Relaxed structures from a DFT study of a vacancy of O at the 180° domain wall on (10-10) in wurtzite ZnO

They can include metastable forms and reference structures, such as a clean host or a free molecule. Learned potentials proposed many of the starting structures, and made any amorphous part.

The defect with the wall at one place (O215Zn216, charge +2), relaxed in r2SCAN+rVV10:
431
Lattice="15.5852 0 0 0 12.9039 0 0.0026 1.6118 25.273" pbc="T T T"
O 2.927 2.33 0.969
Zn 4.953 2.331 0.99
O 8.12 2.33 0.977
Zn 10.145 2.33 0.999
O 13.321 2.33 0.98
Zn 15.345 2.33 0.995
O 2.927 5.556 0.97
Zn 4.953 5.556 0.99
O 8.119 5.556 0.979
Zn 10.143 5.557 1
O 13.319 5.557 0.983
Zn 15.343 5.558 1.003
O 2.927 8.783 0.97
Zn 4.953 8.783 0.99
O 8.119 8.783 0.979
Zn 10.143 8.782 1
O 13.319 8.782 0.983
Zn 15.343 8.781 1.004
O 2.926 12.009 0.969
Zn 4.953 12.008 0.99
O 8.12 12.008 0.977
Zn 10.145 12.009 0.998
O 13.321 12.009 0.979
Zn 15.345 12.009 0.995
O 0.357 0.717 1.898
Zn 2.331 0.717 1.885
O 5.546 0.718 1.898
Zn 7.52 0.717 1.887
O 10.744 0.717 1.901
Zn 12.717 0.717 1.888
O 0.357 3.942 1.899
Zn 2.331 3.943 1.884
O 5.546 3.943 1.899
Zn 7.52 3.943 1.887
O 10.743 3.943 1.902
Zn 12.716 3.943 1.889
O 0.358 7.169 1.905
Zn 2.332 7.17 1.884
O 5.545 7.17 1.899
Zn 7.519 7.169 1.888
O 10.742 7.169 1.904
Zn 12.715 7.169 1.891
O 0.357 10.397 1.899
Zn 2.331 10.396 1.884
O 5.545 10.396 1.898
Zn 7.519 10.396 1.887
O 10.743 10.396 1.901
Zn 12.716 10.396 1.888
O 2.947 0.717 3.756
Zn 4.916 0.717 3.766
O 8.14 0.717 3.757
Zn 10.108 0.717 3.766
O 13.339 0.717 3.757
Zn 15.308 0.717 3.764
O 2.947 3.943 3.756
Zn 4.915 3.943 3.766
O 8.139 3.943 3.758
Zn 10.108 3.943 3.767
O 13.339 3.943 3.758
Zn 15.307 3.943 3.765
O 2.947 7.17 3.757
Zn 4.915 7.169 3.767
O 8.138 7.17 3.759
Zn 10.107 7.169 3.768
O 13.338 7.169 3.76
Zn 15.307 7.169 3.769
O 2.947 10.395 3.756
Zn 4.915 10.395 3.766
O 8.139 10.395 3.758
Zn 10.107 10.396 3.766
O 13.339 10.396 3.757
Zn 15.307 10.396 3.765
O 0.352 2.33 4.684
Zn 2.321 2.33 4.676
O 5.542 2.33 4.69
Zn 7.511 2.33 4.675
O 10.739 2.33 4.686
Zn 12.707 2.33 4.672
O 0.351 5.555 4.688
Zn 2.32 5.557 4.676
O 5.542 5.556 4.69
Zn 7.51 5.556 4.675
O 10.738 5.556 4.687
Zn 12.707 5.556 4.674
O 0.352 8.784 4.685
Zn 2.321 8.782 4.677
O 5.541 8.783 4.691
Zn 7.509 8.783 4.675
O 10.738 8.783 4.686
Zn 12.706 8.783 4.671
O 0.351 12.008 4.687
Zn 2.32 12.008 4.676
O 5.542 12.008 4.69
Zn 7.51 12.008 4.675
O 10.739 12.008 4.686
Zn 12.707 12.008 4.673
O 2.952 2.33 6.548
O 8.142 2.33 6.546
O 13.343 2.33 6.541
Zn 15.316 2.33 6.548
O 2.951 5.557 6.548
O 8.142 5.557 6.546
O 13.343 5.557 6.543
O 2.95 8.782 6.549
O 8.14 8.782 6.546
O 13.343 8.783 6.54
Zn 15.316 8.783 6.549
O 2.951 12.007 6.548
O 8.142 12.007 6.545
O 13.343 12.007 6.542
Zn 4.926 2.33 6.558
Zn 10.116 2.33 6.551
Zn 4.925 5.557 6.558
Zn 10.115 5.557 6.552
Zn 15.316 5.558 6.553
Zn 4.925 8.782 6.559
Zn 10.113 8.783 6.55
Zn 4.926 12.008 6.558
Zn 10.115 12.007 6.551
Zn 15.316 12.007 6.552
Zn 2.359 0.716 7.449
Zn 7.546 0.716 7.447
Zn 12.742 0.717 7.438
Zn 2.358 3.944 7.449
Zn 7.546 3.944 7.447
Zn 12.742 3.943 7.438
Zn 7.545 7.17 7.45
Zn 12.741 7.171 7.438
Zn 7.545 10.395 7.45
Zn 12.741 10.394 7.438
O 0.333 0.718 7.463
O 5.521 0.717 7.476
O 10.719 0.717 7.461
O 0.333 3.942 7.463
O 5.521 3.943 7.476
O 10.719 3.943 7.461
O 0.332 7.171 7.466
Zn 2.359 7.169 7.453
O 5.519 7.169 7.477
O 10.717 7.171 7.462
O 0.332 10.394 7.467
Zn 2.359 10.395 7.454
O 5.519 10.396 7.477
O 10.718 10.394 7.463
Zn 0.366 0.72 9.41
O 2.392 0.716 9.426
Zn 5.569 0.714 9.429
O 7.593 0.715 9.418
Zn 10.757 0.715 9.412
O 12.787 0.718 9.41
Zn 0.366 3.94 9.41
O 2.392 3.944 9.426
Zn 5.569 3.946 9.429
O 7.593 3.945 9.418
Zn 10.757 3.945 9.412
O 12.787 3.942 9.41
Zn 0.364 7.18 9.414
O 2.39 7.168 9.429
Zn 5.564 7.17 9.431
O 7.589 7.17 9.42
Zn 10.755 7.175 9.414
O 12.784 7.174 9.409
Zn 0.364 10.384 9.414
O 2.39 10.396 9.429
Zn 5.564 10.394 9.431
O 7.589 10.394 9.42
Zn 10.755 10.389 9.414
O 12.784 10.39 9.409
Zn 3.011 2.33 10.306
Zn 8.202 2.33 10.305
O 10.177 2.33 10.333
Zn 13.387 2.33 10.3
O 15.365 2.33 10.345
Zn 3.004 5.557 10.32
Zn 8.199 5.559 10.312
O 10.175 5.559 10.335
Zn 13.377 5.56 10.297
O 15.355 5.557 10.325
Zn 2.999 8.782 10.325
Zn 8.193 8.782 10.319
O 10.169 8.782 10.346
Zn 13.385 8.782 10.311
Zn 3.004 12.007 10.32
Zn 8.199 12.005 10.312
O 10.175 12.006 10.335
Zn 13.377 12.004 10.297
O 15.355 12.007 10.325
O 4.981 2.33 10.354
O 4.974 5.555 10.358
O 4.971 8.782 10.355
O 15.363 8.782 10.358
O 4.974 12.009 10.358
Zn 0.426 5.587 12.142
Zn 0.426 11.977 12.143
Zn 0.459 2.33 12.168
O 2.415 2.33 12.212
Zn 5.654 2.33 12.194
O 7.615 2.33 12.197
Zn 10.815 2.33 12.179
O 12.791 2.33 12.195
O 2.389 5.544 12.22
Zn 5.639 5.567 12.203
O 7.603 5.561 12.201
Zn 10.819 5.572 12.18
O 12.793 5.562 12.192
Zn 0.422 8.782 12.206
O 2.388 8.782 12.215
Zn 5.623 8.782 12.206
O 7.59 8.782 12.203
Zn 10.82 8.782 12.194
O 12.792 8.782 12.199
O 2.389 12.02 12.22
Zn 5.639 11.997 12.203
O 7.603 12.003 12.201
Zn 10.819 11.992 12.18
O 12.793 12.001 12.192
Zn 3.089 3.939 13.096
O 5.038 3.941 13.147
Zn 8.227 3.948 13.109
O 10.207 3.948 13.113
Zn 13.397 3.947 13.09
O 15.382 3.934 13.114
Zn 3.028 7.17 13.126
O 4.994 7.168 13.142
Zn 8.228 7.175 13.121
O 10.202 7.17 13.134
Zn 13.41 7.173 13.118
Zn 3.028 10.394 13.126
O 4.994 10.396 13.142
Zn 8.228 10.389 13.121
O 10.202 10.394 13.134
Zn 13.41 10.391 13.118
Zn 3.089 13.625 13.096
O 5.038 13.623 13.147
Zn 8.227 13.616 13.11
O 10.207 13.616 13.113
Zn 13.397 13.616 13.09
O 15.382 13.63 13.114
O 15.392 7.157 13.151
O 15.392 10.407 13.151
Zn 0.583 4.303 14.782
Zn 0.583 13.26 14.782
O 2.429 3.941 14.997
Zn 5.687 3.936 15.001
O 7.659 3.932 15
Zn 10.784 4.002 14.959
O 12.815 3.964 14.979
Zn 0.433 7.218 15.006
O 2.399 7.156 15.003
Zn 5.647 7.177 14.991
O 7.614 7.172 14.992
Zn 10.824 7.184 14.99
O 12.802 7.171 14.991
Zn 0.433 10.345 15.006
O 2.399 10.408 15.003
Zn 5.647 10.387 14.991
O 7.614 10.392 14.992
Zn 10.824 10.38 14.99
O 12.802 10.393 14.991
O 2.429 13.623 14.997
Zn 5.687 13.628 15.001
O 7.659 13.631 15
Zn 10.784 13.561 14.959
O 12.815 13.6 14.979
Zn 3.068 2.33 15.927
O 5.023 2.33 15.93
Zn 8.309 2.33 15.927
O 10.328 2.33 15.931
Zn 12.921 2.33 15.929
O 5.045 5.548 15.927
Zn 3.096 5.578 15.943
Zn 8.234 5.57 15.931
O 10.213 5.572 15.939
Zn 13.404 5.579 15.94
Zn 3.04 8.782 15.926
O 5.005 8.782 15.927
Zn 8.235 8.782 15.931
O 10.208 8.782 15.938
Zn 13.398 8.782 15.938
Zn 3.096 11.986 15.943
O 5.045 12.015 15.927
Zn 8.234 11.994 15.931
O 10.213 11.991 15.939
Zn 13.404 11.985 15.94
O 15.389 5.559 15.951
O 15.377 8.782 15.96
O 15.389 12.004 15.951
O 2.427 2.33 17.786
Zn 5.688 2.33 17.788
O 7.661 2.33 17.778
O 12.817 2.33 17.818
O 2.425 5.55 17.783
Zn 0.466 5.579 17.816
Zn 5.66 5.565 17.801
O 7.624 5.559 17.792
Zn 10.822 5.571 17.809
O 12.801 5.557 17.793
Zn 0.436 8.782 17.824
O 2.404 8.782 17.783
Zn 5.636 8.782 17.794
O 7.605 8.782 17.788
Zn 10.821 8.782 17.806
O 12.796 8.782 17.797
Zn 0.466 11.984 17.816
O 2.425 12.013 17.783
Zn 5.66 11.998 17.801
O 7.625 12.004 17.792
Zn 10.822 11.992 17.809
O 12.801 12.006 17.793
Zn 10.786 2.33 17.869
Zn 0.585 2.33 18.231
O 5.043 3.936 18.715
Zn 3.095 3.97 18.734
Zn 8.234 3.953 18.739
O 10.213 3.958 18.742
O 15.387 3.965 18.731
Zn 3.041 7.178 18.729
O 5.007 7.167 18.718
Zn 8.229 7.177 18.736
O 10.201 7.173 18.735
Zn 13.415 7.176 18.741
O 15.39 7.164 18.732
Zn 3.041 10.385 18.729
O 5.007 10.396 18.718
Zn 8.229 10.386 18.736
O 10.201 10.39 18.735
Zn 13.415 10.388 18.741
O 15.39 10.399 18.732
Zn 3.095 13.594 18.733
O 5.043 13.627 18.715
Zn 8.234 13.61 18.739
O 10.213 13.606 18.742
O 15.387 13.598 18.731
Zn 13.403 3.967 18.751
Zn 13.403 13.596 18.751
O 2.393 3.939 20.56
Zn 5.639 3.941 20.604
O 7.606 3.942 20.588
O 12.796 3.945 20.597
Zn 10.818 3.951 20.625
Zn 0.426 7.179 20.609
O 2.396 7.166 20.576
Zn 5.623 7.17 20.597
O 7.592 7.168 20.586
Zn 10.811 7.174 20.609
O 12.785 7.17 20.589
Zn 0.426 10.384 20.609
O 2.396 10.397 20.576
Zn 5.623 10.393 20.597
O 7.592 10.395 20.586
Zn 10.811 10.389 20.609
O 12.785 10.393 20.589
O 2.393 13.625 20.56
Zn 5.639 13.622 20.604
O 7.606 13.621 20.588
Zn 10.818 13.612 20.625
O 12.796 13.618 20.597
Zn 0.427 3.981 20.658
Zn 0.427 13.582 20.658
Zn 3.029 2.33 21.513
O 4.992 2.33 21.509
Zn 8.229 2.33 21.526
O 10.198 2.33 21.523
Zn 13.412 2.33 21.532
O 15.388 2.33 21.499
Zn 3.028 5.556 21.514
O 4.991 5.552 21.508
Zn 8.221 5.561 21.524
O 10.189 5.561 21.529
Zn 13.4 5.568 21.537
O 15.372 5.576 21.534
Zn 3.023 8.782 21.515
O 4.989 8.781 21.511
Zn 8.214 8.781 21.523
O 10.183 8.781 21.526
Zn 13.407 8.781 21.529
O 15.376 8.782 21.524
Zn 3.028 12.007 21.514
O 4.991 12.012 21.508
Zn 8.221 12.002 21.524
O 10.189 12.002 21.528
Zn 13.4 11.995 21.537
O 15.372 11.988 21.533
Zn 0.404 2.33 23.403
O 2.377 2.33 23.359
Zn 5.601 2.329 23.397
O 7.574 2.329 23.373
Zn 10.796 2.33 23.411
O 12.772 2.33 23.379
Zn 0.405 5.563 23.42
O 2.378 5.553 23.363
Zn 5.599 5.555 23.395
O 7.572 5.555 23.375
Zn 10.79 5.559 23.414
O 12.766 5.558 23.386
Zn 0.404 8.781 23.407
O 2.378 8.781 23.366
Zn 5.597 8.781 23.396
O 7.57 8.781 23.375
Zn 10.79 8.781 23.408
O 12.765 8.781 23.38
Zn 0.405 11.999 23.42
O 2.378 12.01 23.363
Zn 5.599 12.007 23.395
O 7.572 12.007 23.374
Zn 10.79 12.004 23.413
O 12.765 12.005 23.385
Zn 2.971 3.941 24.287
O 4.994 3.942 24.294
Zn 8.163 3.943 24.294
O 10.19 3.942 24.304
Zn 13.357 3.944 24.3
O 15.385 3.941 24.296
Zn 2.97 7.168 24.287
O 4.994 7.167 24.294
Zn 8.16 7.169 24.296
O 10.186 7.17 24.308
Zn 13.357 7.172 24.302
O 15.384 7.173 24.308
Zn 2.97 10.395 24.287
O 4.994 10.396 24.294
Zn 8.16 10.393 24.295
O 10.186 10.392 24.307
Zn 13.357 10.391 24.302
O 15.384 10.39 24.309
Zn 2.971 13.622 24.287
O 4.994 13.621 24.294
Zn 8.163 13.62 24.294
O 10.19 13.621 24.304
Zn 13.357 13.619 24.299
O 15.385 13.622 24.296

The defect with the wall at one place (O215Zn216, charge +2), relaxed in r2SCAN+rVV10:
431
Lattice="15.5852 0 0 0 12.9039 0 0.0026 1.6118 25.273" pbc="T T T"
O 2.962 2.336 0.969
Zn 4.991 2.337 0.974
O 8.156 2.332 0.98
Zn 10.181 2.332 0.992
O 13.355 2.33 0.99
Zn 15.381 2.342 0.974
Zn 15.381 5.546 0.974
O 2.962 5.552 0.97
Zn 4.991 5.551 0.974
O 8.156 5.556 0.98
Zn 10.181 5.556 0.992
O 13.355 5.558 0.99
O 2.959 8.784 0.97
Zn 4.988 8.78 0.972
O 8.152 8.781 0.978
Zn 10.176 8.78 0.989
O 13.353 8.782 0.986
Zn 15.379 8.786 0.97
O 2.959 12.008 0.971
Zn 4.988 12.011 0.972
O 8.152 12.011 0.978
Zn 10.176 12.012 0.989
O 13.353 12.01 0.986
Zn 15.379 12.006 0.97
O 0.39 0.719 1.885
Zn 2.368 0.722 1.857
O 5.571 0.721 1.895
Zn 7.547 0.721 1.873
O 10.771 0.717 1.918
Zn 12.742 0.719 1.88
O 0.383 3.944 1.919
Zn 2.36 3.944 1.871
O 5.576 3.944 1.906
Zn 7.553 3.944 1.879
O 10.774 3.944 1.915
Zn 12.747 3.944 1.886
O 0.39 7.169 1.885
Zn 2.368 7.166 1.858
O 5.571 7.168 1.895
Zn 7.547 7.167 1.873
O 10.771 7.171 1.918
Zn 12.742 7.169 1.88
O 0.381 10.396 1.905
Zn 2.359 10.396 1.861
O 5.569 10.396 1.893
Zn 7.544 10.396 1.865
O 10.764 10.396 1.915
Zn 12.734 10.396 1.866
Zn 4.927 0.734 3.74
Zn 15.319 0.749 3.703
Zn 15.319 7.139 3.703
Zn 4.927 7.154 3.741
Zn 4.93 10.396 3.739
Zn 15.286 10.396 3.728
O 2.952 0.724 3.752
O 8.142 0.722 3.761
Zn 10.106 0.729 3.763
O 13.357 0.706 3.78
O 2.954 3.944 3.759
Zn 4.926 3.944 3.754
O 8.156 3.944 3.764
Zn 10.123 3.944 3.766
O 13.358 3.944 3.776
Zn 15.324 3.944 3.767
O 2.952 7.163 3.752
O 8.142 7.165 3.762
Zn 10.106 7.159 3.764
O 13.357 7.182 3.78
O 2.955 10.396 3.756
O 8.13 10.396 3.757
Zn 10.092 10.396 3.755
O 13.33 10.396 3.772
O 0.354 2.318 4.711
Zn 2.336 2.335 4.679
O 5.544 2.332 4.694
Zn 7.517 2.337 4.681
O 10.752 2.329 4.702
Zn 12.718 2.332 4.686
O 0.354 5.569 4.711
Zn 2.336 5.553 4.679
O 5.544 5.556 4.695
Zn 7.518 5.551 4.681
O 10.752 5.558 4.702
Zn 12.718 5.556 4.686
O 0.364 8.792 4.674
Zn 2.349 8.778 4.651
O 5.538 8.778 4.674
Zn 7.518 8.778 4.67
O 10.708 8.785 4.708
Zn 12.657 8.787 4.656
O 0.364 12 4.674
Zn 2.349 12.013 4.651
O 5.538 12.013 4.673
Zn 7.518 12.013 4.67
O 10.708 12.007 4.708
Zn 12.657 12.005 4.656
Zn 15.164 8.421 6.343
Zn 15.163 12.37 6.343
Zn 4.962 8.724 6.52
O 2.931 8.762 6.54
O 2.931 12.029 6.54
Zn 4.962 12.068 6.52
O 2.944 2.332 6.551
Zn 4.922 2.346 6.551
O 8.132 2.333 6.553
Zn 10.099 2.339 6.552
O 13.347 2.318 6.564
Zn 15.313 2.38 6.566
Zn 4.922 5.541 6.551
Zn 10.099 5.549 6.552
Zn 15.313 5.507 6.567
O 2.944 5.555 6.551
O 8.132 5.554 6.553
O 13.347 5.569 6.564
O 8.087 8.793 6.561
Zn 10.06 8.79 6.562
O 13.318 8.784 6.558
O 8.087 11.998 6.561
Zn 10.06 12.002 6.562
O 13.317 12.007 6.558
O 0.357 0.721 7.512
Zn 2.342 0.741 7.501
O 5.533 0.734 7.5
Zn 7.512 0.731 7.492
O 10.702 0.71 7.488
Zn 12.65 0.74 7.504
O 0.369 3.944 7.521
Zn 2.349 3.944 7.498
O 5.538 3.944 7.499
Zn 7.512 3.944 7.492
O 10.741 3.944 7.488
Zn 12.706 3.944 7.487
Zn 2.342 7.146 7.501
Zn 12.65 7.147 7.504
O 0.357 7.166 7.512
O 5.533 7.153 7.5
Zn 7.512 7.156 7.492
O 10.702 7.177 7.488
Zn 2.822 10.396 7.49
O 5.419 10.396 7.492
Zn 7.437 10.396 7.488
O 10.724 10.396 7.491
Zn 12.679 10.396 7.488
O 13.321 0.712 9.344
O 8.142 3.944 9.349
O 13.343 3.944 9.344
O 13.321 7.175 9.344
O 8.086 10.396 9.339
Zn 10.059 10.396 9.348
O 13.32 10.396 9.347
O 2.945 0.719 9.353
Zn 4.925 0.733 9.37
O 8.122 0.721 9.353
Zn 10.087 0.727 9.362
Zn 15.28 0.741 9.377
O 2.951 3.943 9.358
Zn 4.926 3.944 9.367
Zn 10.11 3.944 9.355
Zn 15.311 3.944 9.385
Zn 15.28 7.146 9.377
O 2.945 7.168 9.353
Zn 4.925 7.154 9.37
O 8.122 7.166 9.353
Zn 10.087 7.16 9.362
O 2.93 10.396 9.379
Zn 4.961 10.396 9.43
Zn 15.162 10.396 9.793
O 0.357 2.326 10.293
Zn 2.332 2.337 10.302
O 5.546 2.335 10.296
Zn 7.517 2.339 10.297
O 10.74 2.329 10.28
Zn 12.706 2.34 10.291
Zn 2.332 5.55 10.302
Zn 7.517 5.548 10.297
Zn 12.706 5.547 10.291
O 0.357 5.561 10.293
O 5.546 5.552 10.296
O 10.74 5.558 10.28
O 0.36 8.76 10.292
Zn 2.344 8.758 10.313
O 5.534 8.768 10.303
Zn 7.513 8.772 10.3
O 10.704 8.789 10.276
Zn 12.652 8.756 10.295
O 0.36 12.031 10.292
Zn 2.344 12.033 10.313
O 5.534 12.024 10.303
Zn 7.512 12.019 10.3
O 10.704 12.002 10.276
Zn 12.652 12.035 10.295
O 2.962 2.332 12.15
O 8.155 2.33 12.147
O 13.351 2.328 12.137
O 2.962 5.555 12.15
O 8.155 5.556 12.147
O 13.351 5.559 12.137
O 8.141 8.783 12.149
O 13.355 8.786 12.121
O 8.141 12.008 12.149
O 13.355 12.005 12.121
Zn 4.936 2.336 12.17
Zn 10.125 2.332 12.158
Zn 15.321 2.341 12.17
Zn 15.321 5.546 12.17
Zn 4.936 5.551 12.17
Zn 10.125 5.555 12.158
Zn 15.32 8.745 12.219
O 2.952 8.78 12.158
Zn 4.93 8.774 12.186
Zn 10.108 8.784 12.165
O 2.952 12.011 12.158
Zn 4.93 12.017 12.186
Zn 10.108 12.007 12.165
Zn 15.32 12.046 12.219
O 0.371 3.943 13.085
Zn 2.341 3.943 13.09
O 5.565 3.943 13.088
Zn 7.533 3.943 13.085
O 10.759 3.943 13.072
Zn 12.724 3.943 13.077
O 0.376 7.15 13.095
Zn 2.347 7.157 13.098
O 5.558 7.164 13.089
Zn 7.527 7.164 13.086
O 10.756 7.174 13.069
Zn 12.72 7.169 13.075
O 0.359 10.396 13.06
Zn 2.336 10.396 13.093
O 5.55 10.395 13.084
Zn 7.519 10.396 13.087
O 10.756 10.396 13.07
Zn 12.719 10.396 13.074
O 0.376 13.641 13.095
Zn 2.347 13.633 13.098
O 5.558 13.627 13.09
Zn 7.527 13.627 13.086
O 10.756 13.617 13.069
Zn 12.72 13.622 13.075
O 2.983 3.943 14.941
O 8.178 3.943 14.936
O 13.371 3.943 14.928
O 2.983 7.167 14.946
O 8.176 7.17 14.935
O 13.37 7.172 14.923
O 2.976 10.396 14.94
O 8.174 10.396 14.934
O 13.372 10.395 14.92
O 2.983 13.623 14.947
O 8.176 13.621 14.935
O 13.37 13.619 14.924
Zn 4.959 3.943 14.969
Zn 10.152 3.943 14.957
Zn 15.344 3.943 14.969
Zn 4.959 7.166 14.975
Zn 10.15 7.17 14.957
Zn 15.343 7.161 14.982
Zn 4.953 10.395 14.972
Zn 10.148 10.395 14.958
Zn 15.344 10.396 14.965
Zn 4.958 13.625 14.975
Zn 10.15 13.621 14.957
Zn 15.343 13.629 14.982
Zn 12.778 2.33 15.848
Zn 12.778 5.557 15.848
Zn 12.778 8.784 15.848
Zn 12.778 12.007 15.848
O 0.365 2.335 15.87
Zn 2.392 2.334 15.863
O 5.562 2.332 15.869
Zn 7.588 2.331 15.857
O 10.755 2.329 15.856
O 0.365 5.552 15.87
Zn 2.392 5.553 15.863
O 5.562 5.554 15.868
Zn 7.588 5.556 15.856
O 10.755 5.558 15.855
O 0.363 8.784 15.857
Zn 2.392 8.781 15.86
O 5.559 8.783 15.865
Zn 7.586 8.782 15.855
O 10.754 8.783 15.855
O 0.363 12.007 15.858
Zn 2.392 12.01 15.861
O 5.559 12.008 15.865
Zn 7.586 12.009 15.855
O 10.754 12.008 15.855
Zn 0.404 2.332 17.837
O 2.428 2.331 17.817
Zn 5.603 2.331 17.835
O 7.628 2.33 17.813
Zn 10.794 2.33 17.824
O 12.82 2.33 17.804
Zn 0.404 5.554 17.838
O 2.428 5.556 17.817
Zn 5.603 5.556 17.834
O 7.628 5.556 17.812
Zn 10.794 5.557 17.824
O 12.82 5.557 17.803
Zn 0.402 8.783 17.829
O 2.425 8.783 17.813
Zn 5.602 8.783 17.832
O 7.626 8.782 17.811
Zn 10.794 8.782 17.824
O 12.82 8.783 17.803
Zn 0.401 12.008 17.83
O 2.425 12.008 17.814
Zn 5.602 12.008 17.833
O 7.626 12.008 17.811
Zn 10.794 12.008 17.824
O 12.82 12.008 17.803
Zn 3.032 3.943 18.725
O 5.005 3.943 18.737
Zn 8.228 3.943 18.721
O 10.202 3.943 18.732
Zn 13.415 3.943 18.718
O 15.389 3.943 18.739
Zn 3.03 7.17 18.722
O 5.003 7.17 18.735
Zn 8.227 7.17 18.721
O 10.201 7.17 18.732
Zn 13.416 7.169 18.718
O 15.39 7.171 18.733
Zn 3.029 10.395 18.722
O 5.002 10.395 18.735
Zn 8.227 10.395 18.72
O 10.201 10.395 18.732
Zn 13.416 10.395 18.719
O 15.39 10.395 18.732
Zn 3.03 13.621 18.723
O 5.003 13.621 18.736
Zn 8.227 13.621 18.721
O 10.201 13.621 18.733
Zn 13.416 13.621 18.718
O 15.39 13.62 18.733
Zn 0.44 3.943 20.603
O 2.409 3.943 20.593
Zn 5.641 3.943 20.602
O 7.609 3.943 20.592
Zn 10.832 3.943 20.6
O 12.8 3.943 20.59
Zn 0.44 7.17 20.599
O 2.409 7.17 20.591
Zn 5.64 7.17 20.6
O 7.608 7.169 20.591
Zn 10.832 7.169 20.6
O 12.801 7.169 20.59
Zn 0.44 10.394 20.598
O 2.408 10.395 20.591
Zn 5.639 10.395 20.6
O 7.608 10.395 20.591
Zn 10.831 10.395 20.6
O 12.8 10.395 20.59
Zn 0.44 13.621 20.599
O 2.409 13.621 20.592
Zn 5.639 13.621 20.601
O 7.608 13.621 20.592
Zn 10.832 13.621 20.6
O 12.8 13.621 20.59
Zn 3.041 2.33 21.507
O 5.009 2.33 21.52
Zn 8.237 2.33 21.509
O 10.206 2.33 21.523
Zn 13.427 2.331 21.509
O 15.396 2.329 21.521
Zn 3.041 5.557 21.505
O 5.01 5.557 21.519
Zn 8.238 5.557 21.509
O 10.206 5.556 21.524
Zn 13.427 5.556 21.51
O 15.395 5.558 21.519
Zn 3.04 8.782 21.506
O 5.009 8.782 21.52
Zn 8.237 8.782 21.509
O 10.206 8.782 21.523
Zn 13.427 8.782 21.509
O 15.396 8.782 21.52
Zn 3.041 12.008 21.505
O 5.009 12.008 21.519
Zn 8.237 12.008 21.509
O 10.205 12.008 21.523
Zn 13.427 12.008 21.509
O 15.395 12.008 21.517
Zn 0.432 2.331 23.387
O 2.404 2.331 23.377
Zn 5.633 2.331 23.385
O 7.606 2.331 23.379
Zn 10.822 2.33 23.391
O 12.797 2.331 23.381
Zn 0.432 5.556 23.383
O 2.405 5.556 23.373
Zn 5.634 5.556 23.384
O 7.607 5.556 23.379
Zn 10.823 5.556 23.393
O 12.797 5.556 23.383
Zn 0.431 8.78 23.386
O 2.404 8.781 23.376
Zn 5.633 8.781 23.385
O 7.606 8.781 23.379
Zn 10.822 8.782 23.391
O 12.797 8.781 23.381
Zn 0.432 12.008 23.381
O 2.404 12.008 23.375
Zn 5.632 12.008 23.384
O 7.605 12.008 23.379
Zn 10.821 12.008 23.392
O 12.796 12.008 23.382
Zn 3.007 3.945 24.271
O 5.03 3.944 24.296
Zn 8.203 3.944 24.283
O 10.229 3.943 24.31
Zn 13.389 3.943 24.287
O 15.416 3.945 24.3
Zn 3.007 7.168 24.272
O 5.03 7.168 24.296
Zn 8.203 7.169 24.283
O 10.229 7.169 24.311
Zn 13.389 7.169 24.287
O 15.415 7.167 24.3
Zn 3.006 10.395 24.271
O 5.028 10.394 24.295
Zn 8.201 10.394 24.28
O 10.227 10.395 24.309
Zn 13.389 10.394 24.282
O 15.415 10.396 24.297
Zn 3.006 13.621 24.271
O 5.029 13.621 24.295
Zn 8.201 13.622 24.28
O 10.227 13.621 24.309
Zn 13.389 13.622 24.282
O 15.415 13.62 24.297
